Relaxed structures from a DFT study of gaseous IrCl3; name: iridium trichloride

They can include metastable forms and fragments. An ion may have rearranged or come apart. Learned potentials proposed many of the starting structures.

The cation of IrCl3 (3 Cl and 1 Ir atoms, charge +1, doublet), relaxed in ωB97X-D3(BJ):
4
pbc="F F F"
Ir 0.015 -0.036 0.058
Cl -0.449 1.09 -1.676
Cl -1.497 -0.168 1.503
Cl 1.93 -0.886 0.115

The anion of IrCl3 (3 Cl and 1 Ir atoms, charge -1, doublet), relaxed in ωB97X-D3(BJ):
4
pbc="F F F"
Ir 0.092 -0.259 0.362
Cl -0.366 1.017 -1.43
Cl -1.923 0.054 1.369
Cl 2.197 -0.813 -0.301
